Relaxed structures: P63/mmc Ti(0001) on Fddd Ag2SO4(001)

4 cells of Ti(0001) on 1 of Ag2SO4(001), with [2-1-10] along [100]; the film is strained by +0.1% and −1.5% in the plane and +0.5% along its normal. The learned potential PET-MAD placed the film on the substrate, for up to three pairs of terminations. DFT then relaxed up to 6 Å on each side of the interface, with the rest of the substrate held and the rest of the film rigid, and the same atoms of each slab alone.

The interface (Ag12O24S6Ti20), relaxed in r2SCAN+rVV10:
62
Lattice="5.7743 0 0 -2.8872 5.0776 0 0 0 43.2" pbc="T T F"
O 2.289 1.649 7.278
O 0.593 3.422 7.28
S 1.444 2.54 8.108
Ag 4.267 0.809 8.208
Ag -1.372 4.308 8.202
O 0.576 1.674 8.983
O 2.321 3.407 8.97
O 3.74 0.867 10.57
O -0.854 4.212 10.569
Ag 2.838 3.274 11.346
S 2.887 0 11.423
Ag 0.043 1.814 11.354
O 2.043 0.868 12.283
O 0.844 4.21 12.283
O -0.6 1.671 13.721
O 3.487 3.407 13.721
Ag 1.444 0.698 14.579
S -1.444 2.539 14.579
Ag 1.444 4.38 14.579
O 3.487 1.671 15.437
O -0.6 3.407 15.437
O 0.844 0.868 16.875
O 2.043 4.21 16.875
S 0 0 17.733
Ag 2.887 1.841 17.733
Ag 0 3.237 17.733
O 4.93 0.868 18.591
O -2.043 4.21 18.591
O 2.258 1.727 20.042
O 0.368 3.244 20.195
Ag 4.069 0.427 20.867
Ag -1.889 3.896 20.903
S 1.22 2.277 20.96
O 0.407 1.179 21.518
O 1.904 3.021 22.064
O 2.921 0.404 23.133
O -0.871 3.265 23.139
S -0.858 4.557 23.814
O -2.215 5.055 24.099
Ag 1.558 2.564 24.42
Ag 4.275 1.642 24.678
O -0.345 4.402 25.317
Ti 0.864 0.232 26.326
Ti 3.925 0.118 26.78
Ti -0.314 2.78 26.76
Ti 2.539 2.751 26.879
Ti 2.456 1.01 28.933
Ti -0.397 1.066 28.909
Ti -1.794 3.66 28.937
Ti 1.052 3.596 29.071
Ti 1.053 0.196 31.312
Ti 3.94 0.196 31.312
Ti -0.39 2.735 31.312
Ti 2.497 2.735 31.312
Ti -0.39 1.077 33.679
Ti 2.497 1.077 33.679
Ti -1.834 3.615 33.679
Ti 1.053 3.615 33.679
Ti 1.045 0.206 35.86
Ti 3.932 0.206 35.86
Ti -0.398 2.745 35.86
Ti 2.489 2.745 35.86

The strained slab of P63/mmc Ti(0001) alone (Ti20), relaxed in r2SCAN+rVV10:
20
Lattice="5.7743 0 0 -2.8872 5.0776 0 0 0 22.4" pbc="T T F"
Ti 1.004 0.14 6.664
Ti 3.895 0.138 6.665
Ti -0.437 2.675 6.665
Ti 2.449 2.678 6.663
Ti -0.447 1.022 8.825
Ti 2.441 1.021 8.822
Ti -1.89 3.561 8.822
Ti 0.997 3.56 8.823
Ti 0.997 0.133 11.2
Ti 3.884 0.133 11.2
Ti -0.447 2.672 11.2
Ti 2.44 2.672 11.2
Ti -0.447 1.013 13.567
Ti 2.44 1.013 13.567
Ti -1.891 3.552 13.567
Ti 0.997 3.552 13.567
Ti 0.988 0.143 15.748
Ti 3.876 0.143 15.748
Ti -0.455 2.682 15.748
Ti 2.432 2.682 15.748
